Relaxed crystal structures

Li2BeSi (P63/mmc), relaxed in r2SCAN:
{"group": "P6_3/mmc", "cell": {"a": 3.946, "c": 8.263}, "sites": [["Li", "4f", "1/3", "2/3", 0.587], ["Be", "2b", 0, 0, 0.25], ["Si", "2c", "1/3", "2/3", 0.25]]}

Li2BeSi (R-3m), relaxed in r2SCAN:
{"group": "R-3m", "cell": {"a": 3.921, "c": 25.504}, "sites": [["Be", "6c", 0, 0, 0.0805], ["Li", "6c", 0, 0, 0.1993], ["Li", "6c", 0, 0, 0.3052], ["Si", "6c", 0, 0, 0.4152]]}

Li2BeSi (R3m), relaxed in r2SCAN:
{"group": "R3m", "cell": {"a": 3.934, "c": 12.41}, "sites": [["Si", "3a", 0, 0, 0], ["Be", "3a", 0, 0, 0.327], ["Li", "3a", 0, 0, 0.5558], ["Li", "3a", 0, 0, 0.7717]]}

Li2BeSi (R-3m), relaxed in PBEsol:
{"group": "R-3m", "cell": {"a": 3.9, "c": 24.594}, "sites": [["Be", "6c", 0, 0, 0.0809], ["Li", "6c", 0, 0, 0.1958], ["Li", "6c", 0, 0, 0.305], ["Si", "6c", 0, 0, 0.4177]]}

Li2BeSi (P63/mmc), relaxed in PBEsol:
{"group": "P6_3/mmc", "cell": {"a": 3.924, "c": 8.156}, "sites": [["Li", "4f", "1/3", "2/3", 0.587], ["Be", "2b", 0, 0, 0.25], ["Si", "2c", "1/3", "2/3", 0.25]]}

Li2ZnSi (P63/mmc), relaxed in r2SCAN:
{"group": "P6_3/mmc", "cell": {"a": 4.122, "c": 8.656}, "sites": [["Li", "4f", "1/3", "2/3", 0.5887], ["Si", "2b", 0, 0, 0.25], ["Zn", "2c", "1/3", "2/3", 0.25]]}

La2SiI (R-3m), relaxed in r2SCAN:
{"group": "R-3m", "cell": {"a": 4.445, "c": 23.481}, "sites": [["La", "6c", 0, 0, 0.2664], ["Si", "3a", 0, 0, 0], ["I", "3b", 0, 0, 0.5]]}

Y2SiI (R-3m), relaxed in r2SCAN:
{"group": "R-3m", "cell": {"a": 4.223, "c": 22.259}, "sites": [["Y", "6c", 0, 0, 0.2697], ["Si", "3a", 0, 0, 0], ["I", "3b", 0, 0, 0.5]]}

La2SiI (P63/mmc), relaxed in r2SCAN:
{"group": "P6_3/mmc", "cell": {"a": 4.433, "c": 15.822}, "sites": [["La", "4f", "1/3", "2/3", 0.0994], ["Si", "2a", 0, 0, 0], ["I", "2d", "1/3", "2/3", 0.75]]}

Y2SiI (P63/mmc), relaxed in r2SCAN:
{"group": "P6_3/mmc", "cell": {"a": 4.209, "c": 14.789}, "sites": [["Y", "4f", "1/3", "2/3", 0.0969], ["Si", "2a", 0, 0, 0], ["I", "2d", "1/3", "2/3", 0.75]]}

Y2SiBr (P63/mmc), relaxed in r2SCAN:
{"group": "P6_3/mmc", "cell": {"a": 4.136, "c": 14.257}, "sites": [["Y", "4f", "1/3", "2/3", 0.1016], ["Si", "2a", 0, 0, 0], ["Br", "2d", "1/3", "2/3", 0.75]]}

Y2SiBr (R-3m), relaxed in r2SCAN:
{"group": "R-3m", "cell": {"a": 4.154, "c": 21.105}, "sites": [["Y", "6c", 0, 0, 0.2649], ["Si", "3a", 0, 0, 0], ["Br", "3b", 0, 0, 0.5]]}

Li2BeSi (P63mc), relaxed in r2SCAN:
{"group": "P6_3mc", "cell": {"a": 3.934, "c": 16.562}, "sites": [["Si", "2b", "1/3", "2/3", 0], ["Be", "2b", "1/3", "2/3", 0.5038], ["Li", "2a", 0, 0, 0.0833], ["Li", "2a", 0, 0, 0.4202], ["Si", "2a", 0, 0, 0.2512], ["Be", "2b", "1/3", "2/3", 0.7509], ["Li", "2b", "1/3", "2/3", 0.1698], ["Li", "2b", "1/3", "2/3", 0.3322]]}

Y2SiI (P-3m1), relaxed in r2SCAN:
{"group": "P-3m1", "cell": {"a": 4.163, "c": 7.828}, "sites": [["Y", "2d", "1/3", "2/3", 0.1866], ["Si", "1a", 0, 0, 0], ["I", "1b", 0, 0, 0.5]]}

Y2SiI (Fd-3m), relaxed in r2SCAN:
{"group": "Fd-3m", "origin": 2, "cell": {"a": 12.221}, "sites": [["Y", "32e", 0.2307, 0.2307, 0.2307], ["Si", "16c", 0, 0, 0], ["I", "16d", 0.5, 0.5, 0.5]]}
